Relaxed surfaces of Nb9Ru2Mg2Na3 (P4/mmm)

Miller indices refer to the conventional cell with roughly a = 3.2 Å, c = 31.1 Å. A slab's termination, or an adsorbate's site, needn't be the most stable one. Unless it was free, the lattice is the bulk crystal's, which may come from another functional.

A (001) slab (2 Mg, 3 Na, 9 Nb and 2 Ru atoms), relaxed in r2SCAN with the first 12 atoms held:
16
Lattice="3.252 0 0 0 3.252 0 0 0 42.6669" pbc="T T F"
Mg 0 0 13.075
Ru 1.626 1.626 14.71
Nb 0 0 16.092
Nb 1.626 1.626 17.857
Nb 0 0 19.483
Nb 1.626 1.626 21.169
Nb 0 0 22.851
Nb 1.626 1.626 24.533
Nb 0 0 26.22
Nb 1.626 1.626 27.845
Nb 0 0 29.611
Ru 1.626 1.626 30.993
Na 0 0 7.504
Na 1.626 1.626 10.469
Mg 0 0 32.631
Na 1.626 1.626 35.229

A (110) slab (10 Mg, 15 Na, 45 Nb and 10 Ru atoms), relaxed in r2SCAN:
80
Lattice="4.599 0 0 0 30.8825 0 0 0 24.018" pbc="T T F"
Na 2.3 11.727 6.432
Na 0 15.441 6.414
Na 2.3 19.155 6.432
Nb 0 0 7.363
Nb 2.3 1.642 7.389
Nb 0 3.32 7.363
Nb 2.3 4.902 7.379
Nb 2.3 25.981 7.379
Nb 0 27.562 7.363
Nb 2.3 29.24 7.389
Mg 0 9.531 7.466
Mg 0 21.351 7.466
Nb 0 6.605 7.555
Nb 0 24.278 7.555
Ru 2.3 7.892 7.654
Ru 2.3 22.99 7.654
Na 0 12.424 9.245
Na 2.3 15.441 9.167
Na 0 18.458 9.245
Nb 2.3 0 9.637
Nb 0 1.638 9.633
Nb 0 29.245 9.633
Nb 2.3 3.292 9.65
Nb 0 4.877 9.683
Nb 0 26.005 9.683
Nb 2.3 27.591 9.65
Nb 2.3 6.613 9.761
Ru 0 8.001 9.77
Mg 2.3 9.68 9.752
Mg 2.3 21.202 9.752
Ru 0 22.881 9.77
Nb 2.3 24.269 9.761
Nb 0 0 12.009
Nb 2.3 1.624 12.009
Nb 0 3.257 12.009
Nb 2.3 4.835 12.009
Nb 0 6.614 12.009
Ru 2.3 8.023 12.009
Mg 0 9.704 12.009
Na 2.3 12.436 12.009
Na 0 15.441 12.009
Na 2.3 18.446 12.009
Mg 0 21.179 12.009
Ru 2.3 22.86 12.009
Nb 0 24.269 12.009
Nb 2.3 26.048 12.009
Nb 0 27.626 12.009
Nb 2.3 29.259 12.009
Ru 0 8.001 14.248
Ru 0 22.881 14.248
Nb 0 4.877 14.335
Nb 2.3 6.613 14.257
Mg 2.3 9.68 14.266
Mg 2.3 21.202 14.266
Nb 2.3 24.269 14.257
Nb 0 26.005 14.335
Nb 2.3 0 14.381
Nb 0 1.638 14.385
Nb 2.3 3.292 14.368
Nb 2.3 27.591 14.368
Nb 0 29.245 14.385
Na 0 12.424 14.773
Na 0 18.458 14.773
Na 2.3 15.441 14.851
Ru 2.3 7.892 16.364
Ru 2.3 22.99 16.364
Nb 0 6.605 16.463
Nb 0 24.278 16.463
Nb 2.3 1.642 16.629
Nb 2.3 4.902 16.639
Mg 0 9.531 16.552
Mg 0 21.351 16.552
Nb 2.3 25.981 16.639
Nb 2.3 29.24 16.629
Nb 0 0 16.655
Nb 0 3.32 16.655
Nb 0 27.562 16.655
Na 2.3 11.727 17.586
Na 0 15.441 17.604
Na 2.3 19.155 17.586

A (103) slab (8 Mg, 12 Na, 36 Nb and 8 Ru atoms), relaxed in r2SCAN with the first 22 atoms held:
64
Lattice="3.252 0 0 0 32.3869 0 0 0 26.4777" pbc="T T F"
Ru 1.626 6.294 11.569
Na 1.626 17.129 11.581
Nb 0 1.253 11.682
Nb 0 23.002 11.732
Nb 1.626 28.334 11.711
Na 0 13.744 12.217
Nb 0 4.487 12.703
Nb 1.626 31.542 12.724
Nb 0 26.236 12.753
Na 1.626 10.36 12.853
Ru 1.626 21.195 12.866
Mg 0 7.363 13.612
Nb 1.626 2.313 13.722
Nb 1.626 24.196 13.814
Nb 0 29.448 13.768
Mg 0 19.146 13.924
Ru 1.626 5.314 14.67
Na 1.626 16.149 14.682
Nb 0 0.273 14.783
Nb 0 22.023 14.833
Nb 1.626 27.354 14.812
Na 0 12.765 15.318
Mg 0 7.208 6.402
Nb 1.626 4.612 7.598
Nb 0 31.599 7.703
Nb 1.626 26.289 7.794
Mg 0 21.105 7.96
Na 1.626 10.15 8.146
Na 1.626 18.038 8.266
Ru 1.626 6.971 8.438
Nb 0 2.416 8.465
Nb 1.626 29.513 8.523
Nb 0 24.173 8.743
Na 0 14.301 8.792
Nb 1.626 0.185 9.55
Nb 0 27.322 9.586
Nb 0 5.361 9.731
Ru 1.626 22.248 9.791
Mg 0 8.266 10.451
Nb 1.626 3.265 10.551
Nb 0 30.469 10.591
Nb 1.626 25.234 10.684
Mg 0 20.116 10.86
Nb 0 3.46 15.727
Ru 1.626 20.224 15.894
Nb 0 25.25 15.909
Nb 1.626 30.504 15.859
Na 1.626 9.322 16.194
Mg 0 6.334 16.72
Mg 0 18.129 16.844
Nb 1.626 1.227 16.862
Nb 0 28.421 16.931
Nb 1.626 23.221 16.979
Ru 1.626 4.189 17.655
Nb 0 20.963 17.916
Nb 0 31.521 17.948
Nb 1.626 26.244 17.996
Na 1.626 15.347 18.176
Nb 0 2.567 18.623
Na 0 11.77 18.644
Ru 1.626 19.365 18.643
Nb 0 24.209 18.829
Nb 1.626 29.471 18.752
Na 1.626 5.88 19.895

A (112) slab (10 Mg, 15 Na, 45 Nb and 10 Ru atoms), relaxed in r2SCAN with the first 34 atoms held:
80
Lattice="4.599 0 0 0 31.2231 0 0 0 27.5723" pbc="T T F"
Na 2.3 14.257 11.512
Nb 0 29.868 11.512
Nb 2.3 0.309 11.759
Nb 0 1.977 12.008
Na 0 17.259 11.959
Nb 2.3 3.585 12.247
Mg 2.3 19.86 12.346
Nb 0 5.331 12.507
Ru 0 21.477 12.587
Ru 2.3 6.698 12.711
Nb 2.3 22.844 12.79
Mg 0 8.315 12.952
Nb 0 24.59 13.051
Na 2.3 10.916 13.339
Nb 2.3 26.198 13.29
Nb 0 27.866 13.538
Na 0 13.918 13.786
Nb 2.3 29.53 13.786
Nb 0 31.193 14.034
Na 2.3 16.92 14.233
Nb 2.3 1.638 14.282
Nb 0 3.246 14.522
Mg 0 19.521 14.621
Nb 2.3 4.992 14.782
Ru 2.3 21.138 14.861
Ru 0 6.359 14.985
Nb 0 22.505 15.065
Mg 2.3 7.976 15.226
Nb 2.3 24.251 15.325
Na 0 10.577 15.613
Nb 0 25.859 15.564
Nb 2.3 27.527 15.813
Na 2.3 13.579 16.061
Nb 0 29.191 16.061
Na 0 23.518 5.615
Mg 2.3 20.911 7.706
Ru 0 22.439 8.258
Nb 2.3 23.709 8.404
Nb 0 25.396 8.508
Nb 2.3 26.943 8.716
Na 0 14.925 8.874
Nb 0 28.606 9.025
Na 2.3 17.851 9.268
Nb 2.3 30.215 9.27
Nb 0 0.63 9.548
Nb 2.3 2.306 9.757
Nb 0 3.866 9.959
Mg 0 20.284 10.029
Nb 2.3 5.575 10.35
Na 0 11.079 10.36
Ru 2.3 21.89 10.352
Ru 0 6.845 10.594
Nb 0 23.258 10.59
Mg 2.3 8.524 10.661
Nb 2.3 25.002 10.806
Nb 0 26.59 11.001
Nb 2.3 28.232 11.246
Nb 2.3 30.827 16.327
Nb 0 1.246 16.572
Nb 2.3 2.834 16.766
Mg 2.3 19.312 16.911
Nb 0 4.578 16.982
Ru 0 20.991 16.979
Ru 2.3 5.946 17.22
Na 0 16.757 17.212
Nb 2.3 22.261 17.223
Mg 0 7.552 17.543
Nb 0 23.97 17.614
Nb 2.3 25.53 17.816
Nb 0 27.206 18.024
Na 2.3 9.985 18.305
Nb 2.3 28.844 18.303
Nb 0 30.453 18.547
Na 0 12.911 18.698
Nb 2.3 0.893 18.857
Nb 0 2.44 19.064
Nb 2.3 4.127 19.169
Ru 0 5.397 19.314
Mg 2.3 6.925 19.866
Na 0 4.318 21.957

A (111) slab (10 Mg, 15 Na, 45 Nb and 10 Ru atoms), relaxed in r2SCAN with the first 29 atoms held:
80
Lattice="4.599 0 0 2.2995 30.968 0 0 0 26.0604" pbc="T T F"
Nb 4.599 4.468 10.995
Nb 2.3 6.229 11.126
Ru 4.599 7.607 11.229
Mg 2.3 9.237 11.35
Na 4.599 11.859 11.546
Na 2.3 14.886 11.771
Na 4.599 17.914 11.996
Mg 2.3 20.536 12.192
Ru 4.599 22.166 12.313
Nb 2.3 23.544 12.416
Nb 4.599 25.305 12.547
Nb 2.3 26.926 12.667
Nb 4.599 28.608 12.793
Nb 2.3 30.285 12.918
Nb 2.3 0.994 13.042
Nb 4.599 2.676 13.168
Nb 2.3 4.297 13.288
Nb 4.599 6.058 13.419
Ru 2.3 7.436 13.522
Mg 4.599 9.066 13.643
Na 2.3 11.688 13.839
Na 4.599 14.716 14.064
Na 2.3 17.743 14.289
Mg 4.599 20.365 14.485
Ru 2.3 21.995 14.606
Nb 4.599 23.373 14.709
Nb 2.3 25.134 14.84
Nb 4.599 26.755 14.961
Nb 2.3 28.437 15.086
Na 4.599 23.682 5.217
Mg 2.3 21.237 7.502
Ru 4.599 22.808 7.929
Nb 2.3 24.087 7.979
Nb 4.599 25.783 7.96
Nb 2.3 27.338 8.053
Nb 4.599 29.025 8.236
Nb 2.3 30.651 8.351
Nb 2.3 1.344 8.495
Nb 4.599 3.03 8.583
Na 2.3 11.684 8.594
Nb 2.3 4.597 8.679
Nb 4.599 6.319 8.956
Na 4.599 14.987 9.04
Ru 2.3 7.604 9.111
Mg 4.599 9.274 9.054
Na 2.3 18.217 9.26
Mg 4.599 20.785 9.852
Ru 2.3 22.417 10.056
Nb 4.599 23.8 10.191
Nb 2.3 25.557 10.278
Nb 4.599 27.158 10.356
Nb 2.3 28.82 10.475
Nb 4.599 30.488 10.602
Nb 4.599 1.189 10.72
Nb 2.3 2.864 10.852
Nb 4.599 30.097 15.227
Nb 4.599 0.797 15.359
Nb 2.3 2.458 15.481
Nb 4.599 4.058 15.565
Nb 2.3 5.812 15.647
Ru 4.599 7.202 15.79
Mg 2.3 8.816 15.966
Na 4.599 11.318 16.367
Ru 4.599 22.005 16.727
Mg 2.3 20.325 16.783
Nb 2.3 23.289 16.879
Na 2.3 14.302 17.069
Nb 4.599 25.02 17.142
Na 4.599 17.842 17.219
Nb 2.3 26.595 17.23
Nb 4.599 28.274 17.324
Nb 2.3 29.935 17.473
Nb 2.3 0.599 17.599
Nb 4.599 2.279 17.784
Nb 2.3 3.842 17.877
Nb 4.599 5.546 17.862
Ru 2.3 6.81 17.907
Mg 4.599 8.431 18.338
Na 4.599 11.673 19.653
Na 2.3 5.943 20.623

A (113) slab (10 Mg, 15 Na, 45 Nb and 10 Ru atoms), relaxed in r2SCAN with the first 38 atoms held:
80
Lattice="4.599 0 0 2.2995 31.6436 0 0 0 28.6327" pbc="T T F"
Ru 2.3 5.94 11.889
Na 4.599 16.528 11.898
Nb 2.3 27.496 11.992
Mg 4.599 7.536 12.246
Nb 4.599 29.137 12.359
Mg 2.3 19.094 12.472
Nb 2.3 30.779 12.725
Na 2.3 10.102 12.819
Ru 4.599 20.69 12.828
Nb 2.3 0.781 13.093
Nb 2.3 22.039 13.129
Nb 4.599 2.368 13.447
Na 4.599 13.065 13.481
Nb 4.599 23.762 13.514
Nb 2.3 4.091 13.832
Nb 2.3 25.348 13.869
Ru 4.599 5.439 14.134
Na 2.3 16.027 14.143
Nb 4.599 26.994 14.236
Mg 2.3 7.035 14.49
Nb 2.3 28.636 14.603
Mg 4.599 18.593 14.716
Nb 4.599 30.277 14.97
Na 4.599 9.601 15.063
Ru 2.3 20.189 15.072
Nb 4.599 0.28 15.337
Nb 4.599 21.537 15.373
Nb 2.3 1.866 15.692
Na 2.3 12.563 15.725
Nb 2.3 23.26 15.758
Nb 4.599 3.589 16.077
Nb 4.599 24.847 16.113
Ru 2.3 4.938 16.378
Na 4.599 15.526 16.387
Nb 2.3 26.493 16.48
Mg 4.599 6.533 16.734
Nb 4.599 28.134 16.847
Mg 2.3 18.092 16.96
Na 4.599 23.221 6.027
Mg 2.3 20.465 7.92
Na 4.599 14.418 8.417
Ru 4.599 21.949 8.577
Nb 2.3 23.204 8.812
Nb 4.599 24.883 9.044
Na 2.3 17.305 9.257
Nb 2.299 26.411 9.37
Nb 4.599 28.051 9.8
Na 4.599 10.526 10.109
Mg 4.599 19.678 10.197
Nb 2.3 29.651 10.167
Ru 2.3 21.254 10.628
Nb 4.599 31.276 10.554
Nb 4.599 1.32 10.894
Na 2.3 13.603 10.921
Nb 4.599 22.603 10.961
Nb 2.3 2.882 11.219
Nb 2.3 24.324 11.304
Nb 4.599 25.893 11.614
Nb 4.599 4.603 11.685
Ru 4.599 19.858 17.153
Nb 2.299 29.745 17.227
Na 2.299 9.051 17.481
Nb 2.3 21.092 17.496
Nb 4.599 31.367 17.594
Nb 4.599 1.287 17.913
Nb 4.599 22.793 18.006
Nb 2.3 2.996 18.258
Nb 2.299 24.335 18.326
Na 4.599 11.815 18.402
Ru 4.599 4.364 18.566
Nb 4.599 25.993 18.658
Mg 2.299 5.946 18.996
Nb 2.3 27.599 19.058
Nb 4.599 29.188 19.407
Nb 2.299 30.829 19.809
Na 4.599 8.329 20.04
Nb 2.3 0.714 20.163
Nb 4.599 2.412 20.373
Ru 2.3 3.688 20.592
Mg 4.599 5.195 21.213

A (104) slab (8 Mg, 12 Na, 36 Nb and 8 Ru atoms), relaxed in r2SCAN:
64
Lattice="3.252 0 0 0 33.5103 0 0 0 27.1347" pbc="T T F"
Ru 1.626 20.984 7.692
Nb 0 25.646 7.843
Mg 0 18.635 8.174
Na 1.626 15.567 8.342
Nb 1.626 30.728 8.314
Nb 1.626 23.382 8.42
Na 0 11.936 8.674
Nb 0 28.624 8.912
Nb 0 2.259 9.067
Na 1.626 8.281 9.271
Nb 1.626 0.216 9.526
Nb 0 21.224 9.591
Nb 1.626 26.364 9.796
Mg 0 5.141 10.255
Nb 0 31.55 10.289
Ru 1.626 19.236 10.355
Nb 0 24.211 10.654
Ru 1.626 2.983 10.946
Mg 0 17.078 11.095
Nb 1.626 29.387 11.135
Na 1.626 13.974 11.41
Nb 1.626 22.13 11.674
Nb 0 1.096 11.875
Na 0 10.475 11.89
Nb 0 27.196 12.018
Nb 0 19.843 12.398
Nb 1.626 32.369 12.506
Na 1.626 7.07 12.567
Nb 1.626 25.082 12.923
Mg 0 3.876 13.153
Ru 1.626 17.901 13.238
Nb 0 30.218 13.355
Nb 0 22.917 13.78
Ru 1.626 1.724 13.897
Mg 0 15.748 13.981
Nb 1.626 28.053 14.211
Na 1.626 12.554 14.568
Nb 1.626 20.766 14.629
Nb 0 33.292 14.736
Nb 0 25.939 15.117
Na 0 9.149 15.245
Nb 0 18.528 15.26
Nb 1.626 31.005 15.461
Na 1.626 5.65 15.725
Mg 0 2.546 16.039
Nb 1.626 23.748 16
Ru 1.626 16.641 16.189
Nb 0 28.924 16.48
Ru 1.626 0.388 16.78
Nb 0 21.584 16.846
Mg 0 14.483 16.879
Nb 1.626 26.771 17.339
Nb 0 31.911 17.544
Nb 1.626 19.409 17.609
Na 1.626 11.344 17.864
Nb 0 17.365 18.068
Nb 0 24.51 18.223
Na 0 7.688 18.461
Nb 1.626 29.752 18.714
Na 1.626 4.057 18.793
Nb 1.626 22.407 18.821
Mg 0 0.989 18.961
Nb 0 27.488 19.292
Ru 1.626 32.15 19.443

A (101) slab (8 Mg, 12 Na, 36 Nb and 8 Ru atoms), relaxed in r2SCAN with the first 26 atoms held:
64
Lattice="3.252 0 0 0 31.0533 0 0 0 28.4624" pbc="T T F"
Nb 0 30.372 11.668
Nb 0 2.669 12.021
Na 1.626 17.864 11.986
Nb 0 6.041 12.376
Ru 1.626 22.105 12.432
Mg 0 9.042 12.692
Nb 1.626 25.235 12.762
Nb 1.626 28.529 13.109
Na 0 14.675 13.285
Nb 1.626 0.821 13.461
Nb 1.626 4.115 13.808
Mg 0 20.309 13.878
Ru 1.626 7.245 14.138
Nb 0 23.309 14.194
Nb 0 26.682 14.549
Na 1.626 11.486 14.584
Nb 0 30.032 14.902
Na 1.626 17.524 15.22
Nb 0 2.328 15.255
Nb 0 5.701 15.61
Ru 1.626 21.765 15.667
Mg 0 8.701 15.926
Nb 1.626 24.895 15.996
Nb 1.626 28.189 16.343
Na 0 14.335 16.519
Nb 1.626 0.481 16.695
Mg 0 21.091 7.573
Nb 0 24.167 8.022
Nb 0 27.541 8.159
Na 1.626 18.26 8.479
Nb 0 30.722 8.483
Nb 0 2.823 8.852
Ru 1.626 22.541 9.218
Nb 0 6.141 9.35
Nb 1.626 25.644 9.502
Mg 0 9.289 9.558
Na 0 15.124 9.79
Nb 1.626 28.922 9.814
Nb 1.626 1.139 10.193
Nb 1.626 4.408 10.543
Mg 0 20.658 10.691
Ru 1.626 7.523 10.839
Nb 0 23.693 11.036
Na 1.626 11.927 11.097
Nb 0 27.054 11.253
Nb 1.626 3.694 17.056
Ru 1.626 6.892 17.341
Mg 0 20.07 17.265
Nb 0 23.048 17.3
Nb 0 26.297 17.856
Na 1.626 10.957 18.074
Nb 0 29.669 18.179
Nb 0 1.963 18.594
Nb 0 5.261 18.684
Na 1.626 17.182 18.78
Ru 1.626 22.001 18.934
Mg 0 8.136 19.281
Nb 1.626 24.362 19.253
Nb 1.626 27.772 19.398
Nb 1.626 0.18 19.775
Na 0 13.669 20.081
Nb 1.626 3.592 20.338
Ru 1.626 5.973 20.499
Na 1.626 10.125 21.515

A (102) slab (8 Mg, 12 Na, 36 Nb and 8 Ru atoms), relaxed in r2SCAN with the first 33 atoms held:
64
Lattice="3.252 0 0 0 31.56 0 0 0 29.6503" pbc="T T F"
Na 1.626 17.075 11.641
Nb 0 26.253 11.913
Nb 1.626 3.212 12.045
Ru 1.626 21.248 12.52
Na 0 13.769 12.607
Nb 0 29.549 12.607
Ru 1.626 6.291 12.694
Nb 1.626 24.327 13.169
Nb 0 1.286 13.301
Na 1.626 10.464 13.572
Mg 0 19.313 13.774
Nb 1.626 27.568 13.851
Nb 0 4.604 14
Nb 0 22.265 14.396
Nb 1.626 30.86 14.545
Mg 0 7.556 14.622
Na 1.626 16.405 14.824
Nb 0 25.583 15.095
Nb 1.626 2.541 15.227
Ru 1.626 20.577 15.702
Na 0 13.099 15.789
Nb 0 28.879 15.789
Ru 1.626 5.621 15.876
Nb 1.626 23.657 16.351
Nb 0 0.615 16.483
Na 1.626 9.794 16.755
Mg 0 18.642 16.957
Nb 1.626 26.898 17.034
Nb 0 3.934 17.182
Nb 0 21.594 17.578
Nb 1.626 30.19 17.727
Mg 0 6.886 17.804
Na 1.626 15.735 18.006
Mg 0 20.725 7.581
Na 1.626 17.813 8.198
Nb 0 23.744 8.352
Nb 0 27.07 8.86
Na 0 14.57 9.208
Ru 1.626 21.998 9.365
Nb 0 30.218 9.518
Nb 1.626 25.055 9.988
Nb 0 1.833 10.217
Na 1.626 11.181 10.182
Mg 0 19.977 10.639
Nb 1.626 28.282 10.641
Nb 0 5.111 11.057
Nb 0 22.955 11.293
Nb 1.626 31.529 11.324
Mg 0 8.228 11.531
Nb 0 24.84 18.333
Nb 1.626 1.783 18.411
Ru 1.626 4.933 19.045
Nb 0 28.163 19.008
Ru 1.626 20.418 19.055
Na 0 12.204 19.174
Nb 1.626 22.775 19.593
Nb 0 31.443 19.758
Nb 1.626 26.122 20.022
Nb 0 3.143 20.193
Na 1.626 8.817 20.177
Nb 1.626 29.537 20.751
Mg 0 5.915 21.107
Nb 1.626 1.284 21.655
Ru 1.626 3.613 22.088
